Relaxed structures: Fm-3m BaS(100) on Cmce Ba5Sb4(001)

4 cells of BaS(100) on 1 of Ba5Sb4(001), with [01-1] along [010]; the film is strained by +0.3% and −1.4% in the plane and +0.4% along its normal. The learned potential PET-MAD placed the film on the substrate, for up to three pairs of terminations. DFT then relaxed up to 6 Å on each side of the interface, with the rest of the substrate held and the rest of the film rigid, and the same atoms of each slab alone.

The interface (49 Ba, 24 S and 20 Sb atoms), relaxed in r2SCAN+rVV10:
93
Lattice="9.0642 0 0 -4.5321 8.9062 0 0 0 53.76" pbc="T T F"
Ba 5.839 2.749 7.022
Ba 1.309 6.173 7.014
Sb 3.596 0.01 7.403
Ba 0.122 0.006 8.26
Sb -0.19 3.468 8.278
Sb 4.34 5.451 8.272
Sb 5.645 0.003 9.428
Ba 2.875 2.602 9.859
Ba -1.652 6.309 9.854
Ba 7.499 2.565 11.378
Ba 2.969 6.341 11.376
Sb 1.024 0 11.819
Ba 4.532 0 12.848
Sb 4.532 3.538 12.848
Sb 0 5.368 12.848
Sb 8.041 0 13.878
Ba 1.54 2.603 14.359
Ba -2.992 6.304 14.359
Ba 6.072 2.603 15.89
Ba 1.54 6.304 15.89
Sb 3.509 0 16.372
Ba 0 0 17.401
Sb 0 3.538 17.401
Sb 4.532 5.368 17.401
Sb 5.556 0 18.431
Ba 2.992 2.603 18.912
Ba -1.54 6.304 18.912
Ba 7.524 2.603 20.444
Ba 2.992 6.304 20.444
Sb 1.024 0 20.925
Ba 4.532 0 21.955
Sb 4.532 3.538 21.955
Sb 0 5.368 21.955
Sb 8.041 0 22.984
Ba 1.543 2.566 23.43
Ba -2.99 6.343 23.426
Ba 6.251 2.689 24.948
Ba 1.701 6.223 24.94
Sb 3.368 0.008 25.287
Ba 4.424 8.896 26.55
Sb 0.203 3.463 26.642
Sb 4.732 5.46 26.62
Sb 1.017 8.904 27.12
Ba 3.246 2.649 27.677
Ba -1.303 6.332 27.678
Ba 5.331 0.391 30.74
Ba 0.736 4.82 30.737
Ba 5.211 4.897 30.716
S -1.579 7.099 30.711
S 2.979 2.605 30.777
Ba 0.634 0.446 30.903
S 7.489 2.679 30.913
S 2.993 7.107 30.895
S 0.708 4.857 33.934
Ba -1.553 7.082 33.946
S 0.719 0.421 33.974
S 5.215 0.407 33.972
Ba 2.99 2.648 33.976
Ba 7.478 2.656 33.987
S 5.228 4.884 33.951
Ba 2.957 7.09 33.989
Ba 0.702 0.416 37.177
Ba 5.234 0.416 37.177
S 2.968 2.643 37.177
S 7.5 2.643 37.177
Ba 0.702 4.87 37.177
Ba 5.234 4.87 37.177
S -1.565 7.096 37.177
S 2.968 7.096 37.177
S 0.702 0.416 40.385
S 5.234 0.416 40.385
Ba 2.968 2.643 40.385
Ba 7.5 2.643 40.385
S 0.702 4.87 40.385
S 5.234 4.87 40.385
Ba -1.565 7.096 40.385
Ba 2.968 7.096 40.385
Ba 0.705 0.421 43.598
Ba 5.238 0.421 43.598
S 2.969 2.649 43.606
S 7.502 2.649 43.606
Ba 0.705 4.874 43.598
Ba 5.238 4.874 43.598
S -1.563 7.102 43.606
S 2.969 7.102 43.606
S 0.704 0.418 46.737
S 5.236 0.418 46.737
Ba 2.971 2.643 46.746
Ba 7.503 2.643 46.746
S 0.704 4.871 46.737
S 5.236 4.871 46.737
Ba -1.561 7.096 46.746
Ba 2.971 7.096 46.746

The strained slab of Fm-3m BaS(100) alone (24 Ba and 24 S atoms), relaxed in r2SCAN+rVV10:
48
Lattice="9.0642 0 0 -4.5321 8.9062 0 0 0 30.24" pbc="T T F"
Ba 0.701 0.42 7.159
Ba 5.232 0.419 7.153
S 2.967 2.647 7.167
S 7.499 2.65 7.162
Ba 0.702 4.871 7.155
Ba 5.233 4.874 7.155
S -1.566 7.102 7.168
S 2.965 7.099 7.162
S 0.696 0.424 10.296
S 5.231 0.424 10.295
Ba 2.966 2.649 10.301
Ba 7.495 2.65 10.302
S 0.697 4.878 10.296
S 5.23 4.878 10.295
Ba -1.567 7.101 10.302
Ba 2.964 7.101 10.302
Ba 0.698 0.419 13.518
Ba 5.23 0.419 13.518
S 2.964 2.646 13.518
S 7.496 2.646 13.518
Ba 0.697 4.872 13.518
Ba 5.23 4.872 13.518
S -1.569 7.099 13.518
S 2.964 7.099 13.518
S 0.698 0.419 16.727
S 5.23 0.419 16.727
Ba 2.964 2.646 16.727
Ba 7.496 2.646 16.727
S 0.697 4.872 16.727
S 5.23 4.872 16.727
Ba -1.569 7.099 16.727
Ba 2.964 7.099 16.727
Ba 0.701 0.424 19.939
Ba 5.234 0.424 19.939
S 2.965 2.652 19.948
S 7.497 2.652 19.948
Ba 0.701 4.877 19.939
Ba 5.233 4.877 19.939
S -1.567 7.105 19.948
S 2.965 7.105 19.948
S 0.7 0.42 23.078
S 5.232 0.42 23.078
Ba 2.967 2.646 23.087
Ba 7.499 2.646 23.087
S 0.7 4.873 23.078
S 5.232 4.873 23.078
Ba -1.565 7.099 23.087
Ba 2.967 7.099 23.087
